Relaxed structures: ZnAl4As4Se

Films of ZnAl4As4Se with (11-20) faces were cut to different thicknesses. Each has the bulk's composition, and bare surfaces. Indices refer to the conventional cell of the ordered crystal (R3m). The in-plane lattice was held at the bulk's, and all atoms relaxed.

The (11-20) surface of ZnAl4As4Se (R3m), 4.0 Å film, relaxed in HSE06:
20
Lattice="16.5799 0.0033 0 -0.9765 6.8955 0 0 0 15.0048" pbc="T T F"
As 10.927 0.191 6.275
As 4.125 1.599 6.261
As 13.823 2.941 6.256
As 7.041 4.332 6.278
Se 0.326 5.699 6.369
Al 13.069 0.861 7.243
Al 6.266 2.252 7.244
Zn 15.931 3.562 7.193
Al 9.177 5.01 7.249
Al 2.399 6.42 7.248
Zn 16.419 0.114 7.812
Al 9.665 1.562 7.755
Al 2.888 2.972 7.756
Al 12.581 4.308 7.762
Al 5.778 5.7 7.761
Se 0.814 2.252 8.635
As 7.529 0.885 8.727
As 10.439 3.639 8.73
As 3.637 5.047 8.744
As 13.335 6.388 8.748

The (11-20) surface of ZnAl4As4Se (R3m), 4.0 Å film, relaxed in PBEsol:
20
Lattice="16.51 0 0 -0.9737 6.8761 0 0 0 15.0048" pbc="T T F"
As 4.113 1.574 6.24
As 13.778 2.946 6.237
As 10.892 0.193 6.255
As 7.019 4.308 6.258
Se 0.303 5.664 6.385
Zn 15.855 3.545 7.207
Al 13.017 0.879 7.258
Al 6.235 2.243 7.264
Al 9.136 5.007 7.267
Al 2.379 6.396 7.274
Al 9.623 1.569 7.737
Al 2.866 2.958 7.73
Al 12.531 4.317 7.747
Al 5.749 5.681 7.741
Zn 16.342 0.107 7.798
Se 0.79 2.226 8.62
As 7.506 0.87 8.747
As 10.405 3.632 8.75
As 3.626 5.013 8.765
As 13.291 6.384 8.767

The (11-20) surface of ZnAl4As4Se (R3m), 4.0 Å film, relaxed in r2SCAN:
20
Lattice="16.5452 0.0021 0 -0.9749 6.8844 0 0 0 15.0048" pbc="T T F"
As 10.912 0.192 6.283
As 4.11 1.593 6.268
As 13.807 2.937 6.26
As 7.026 4.326 6.285
Se 0.306 5.688 6.377
Al 13.055 0.859 7.239
Al 6.25 2.247 7.239
Zn 15.894 3.558 7.194
Al 9.162 5.001 7.245
Al 2.384 6.406 7.247
Zn 16.381 0.116 7.811
Al 9.65 1.559 7.76
Al 2.872 2.963 7.758
Al 12.568 4.301 7.765
Al 5.763 5.689 7.765
Se 0.794 2.246 8.628
As 7.513 0.884 8.72
As 10.425 3.635 8.722
As 3.623 5.035 8.737
As 13.32 6.38 8.745

The (11-20) surface of ZnAl4As4Se (R3m), 6.0 Å film, relaxed in HSE06:
30
Lattice="16.5799 0.0033 0 -0.9765 6.8955 0 0 0 17.0096" pbc="T T F"
As 10.773 0.364 6.288
As 3.962 1.774 6.279
As 13.639 3.124 6.274
As 6.87 4.515 6.278
Se 0.218 5.819 6.37
Al 13.078 0.868 6.902
Al 6.272 2.257 6.891
Zn 15.916 3.547 6.862
Al 9.175 5.006 6.892
Al 2.429 6.413 6.895
As 7.513 0.897 8.505
Al 9.992 1.202 8.505
Se 0.746 2.312 8.505
Al 3.172 2.576 8.505
As 10.413 3.655 8.505
Al 12.895 3.941 8.505
As 3.624 5.027 8.505
Al 6.102 5.342 8.505
As 13.366 6.397 8.505
Zn -0.79 6.772 8.505
Al 13.078 0.868 10.108
Al 6.272 2.257 10.118
Zn 15.916 3.547 10.147
Al 9.175 5.006 10.118
Al 2.429 6.413 10.115
Se 0.218 5.819 10.639
As 10.773 0.364 10.722
As 3.962 1.774 10.731
As 13.639 3.124 10.735
As 6.87 4.515 10.731

The (11-20) surface of ZnAl4As4Se (R3m), 6.0 Å film, relaxed in PBEsol:
30
Lattice="16.51 0 0 -0.9737 6.8761 0 0 0 17.0096" pbc="T T F"
As 10.732 0.372 6.275
As 3.926 1.776 6.265
As 13.593 3.127 6.264
As 6.831 4.51 6.264
Se 0.186 5.794 6.386
Al 13.036 0.87 6.919
Al 6.235 2.253 6.907
Zn 15.833 3.546 6.92
Al 9.133 4.998 6.906
Al 2.405 6.398 6.916
As 7.492 0.883 8.505
Al 9.972 1.182 8.505
Se 0.727 2.286 8.505
Al 3.16 2.547 8.505
As 10.385 3.637 8.505
Al 12.864 3.915 8.505
As 3.611 4.996 8.505
Al 6.089 5.307 8.505
As 13.341 6.369 8.505
Zn -0.765 6.737 8.505
Al 13.036 0.87 10.091
Al 6.235 2.253 10.102
Zn 15.833 3.546 10.09
Al 9.133 4.998 10.103
Al 2.405 6.398 10.094
Se 0.186 5.794 10.623
As 10.732 0.372 10.735
As 3.926 1.776 10.744
As 13.593 3.127 10.745
As 6.831 4.51 10.746

The (11-20) surface of ZnAl4As4Se (R3m), 6.0 Å film, relaxed in r2SCAN:
30
Lattice="16.5452 0.0021 0 -0.9749 6.8844 0 0 0 17.0096" pbc="T T F"
As 10.758 0.364 6.291
As 3.951 1.764 6.281
As 13.625 3.126 6.278
As 6.858 4.505 6.281
Se 0.203 5.801 6.382
Al 13.06 0.871 6.894
Al 6.258 2.249 6.883
Zn 15.875 3.545 6.891
Al 9.16 4.999 6.884
Al 2.418 6.396 6.891
As 7.495 0.897 8.505
Al 9.971 1.205 8.505
Se 0.734 2.298 8.505
Al 3.16 2.569 8.505
As 10.394 3.655 8.505
Al 12.873 3.943 8.505
As 3.61 5.017 8.505
Al 6.085 5.333 8.505
As 13.344 6.396 8.505
Zn -0.795 6.754 8.505
Al 13.06 0.871 10.115
Al 6.258 2.249 10.127
Zn 15.875 3.545 10.119
Al 9.16 4.999 10.126
Al 2.418 6.396 10.118
Se 0.203 5.801 10.628
As 10.758 0.364 10.719
As 3.951 1.764 10.728
As 13.625 3.126 10.731
As 6.858 4.505 10.729

The (11-20) surface of ZnAl4As4Se (R3m), 8.0 Å film, relaxed in HSE06:
40
Lattice="16.5799 0.0033 0 -0.9765 6.8955 0 0 0 19.0144" pbc="T T F"
As 3.962 1.773 6.242
As 13.646 3.119 6.241
As 10.767 0.362 6.262
As 6.876 4.515 6.269
Se 0.211 5.825 6.34
Al 13.025 0.916 7.004
Al 6.222 2.306 6.997
Zn 15.881 3.585 6.95
Al 9.139 5.054 7.011
Al 2.374 6.469 7.011
Al 9.925 1.274 8.376
Al 3.108 2.664 8.357
Al 12.856 4.021 8.376
Al 6.029 5.415 8.387
Zn -0.866 6.815 8.351
As 7.468 0.943 8.554
Se 0.709 2.345 8.552
As 10.393 3.695 8.568
As 3.57 5.084 8.58
As 13.317 6.449 8.551
As 10.881 0.247 10.447
As 4.058 1.636 10.434
As 13.806 3.001 10.463
As 6.98 4.39 10.46
Se 0.221 5.793 10.463
Al 13.344 0.573 10.639
Al 6.517 1.968 10.627
Al 9.437 4.722 10.638
Zn -0.378 3.367 10.664
Al 2.619 6.111 10.657
Al 9.627 1.606 12.004
Al 2.862 3.021 12.004
Al 12.536 4.364 12.011
Al 5.734 5.754 12.018
Zn 16.37 0.137 12.064
As 7.364 1.068 12.745
Se 0.699 2.377 12.675
As 10.279 3.809 12.752
As 3.474 5.22 12.772
As 13.158 6.567 12.774

The (11-20) surface of ZnAl4As4Se (R3m), 8.0 Å film, relaxed in PBEsol:
40
Lattice="16.51 0 0 -0.9737 6.8761 0 0 0 19.0144" pbc="T T F"
As 10.73 0.365 6.248
As 3.93 1.769 6.223
As 13.602 3.118 6.229
As 6.84 4.508 6.257
Se 0.178 5.8 6.372
Al 12.979 0.923 7.032
Al 6.181 2.307 7.022
Zn 15.794 3.584 7.008
Al 9.095 5.05 7.039
Al 2.344 6.461 7.05
Al 3.088 2.645 8.347
Al 9.898 1.261 8.371
Al 12.823 4.003 8.373
Al 6.008 5.389 8.387
Zn -0.849 6.786 8.376
As 7.445 0.932 8.559
Se 0.686 2.324 8.559
As 10.364 3.679 8.577
As 3.552 5.058 8.597
As 13.286 6.426 8.563
As 10.85 0.24 10.438
As 4.039 1.62 10.417
As 13.772 2.988 10.451
As 6.958 4.37 10.456
Se 0.2 5.762 10.455
Al 13.309 0.565 10.641
Al 6.495 1.951 10.627
Zn -0.362 3.348 10.638
Al 9.411 4.7 10.644
Al 2.601 6.083 10.667
Zn 16.281 0.146 12.006
Al 9.581 1.612 11.975
Al 2.831 3.023 11.964
Al 12.492 4.361 11.982
Al 5.694 5.745 11.992
Se 0.665 2.362 12.642
As 7.327 1.07 12.757
As 10.243 3.804 12.767
As 3.443 5.207 12.791
As 13.115 6.556 12.786

The (11-20) surface of ZnAl4As4Se (R3m), 8.0 Å film, relaxed in r2SCAN:
40
Lattice="16.5452 0.0021 0 -0.9749 6.8844 0 0 0 19.0144" pbc="T T F"
As 3.949 1.764 6.248
As 13.633 3.12 6.247
As 10.753 0.363 6.268
As 6.862 4.507 6.274
Se 0.192 5.81 6.359
Al 13.011 0.915 6.99
Al 6.211 2.296 6.982
Zn 15.842 3.583 6.974
Al 9.126 5.043 6.995
Al 2.362 6.451 7.003
Al 9.907 1.275 8.38
Al 3.096 2.657 8.361
Al 12.835 4.02 8.378
Al 6.014 5.408 8.39
Zn -0.87 6.798 8.367
As 7.452 0.944 8.548
As 13.295 6.444 8.548
Se 0.697 2.334 8.551
As 10.373 3.694 8.561
As 3.557 5.074 8.574
As 4.044 1.632 10.44
As 10.861 0.252 10.454
As 13.783 3.002 10.466
As 6.964 4.386 10.467
Se 0.209 5.776 10.463
Al 13.322 0.578 10.637
Al 6.502 1.965 10.625
Zn -0.382 3.355 10.648
Al 9.419 4.718 10.635
Al 2.608 6.099 10.654
Zn 16.329 0.14 12.04
Al 9.613 1.601 12.019
Al 2.85 3.009 12.011
Al 12.524 4.357 12.024
Al 5.723 5.739 12.033
As 7.349 1.065 12.74
Se 0.679 2.367 12.656
As 10.265 3.805 12.746
As 3.462 5.207 12.766
As 13.145 6.562 12.767
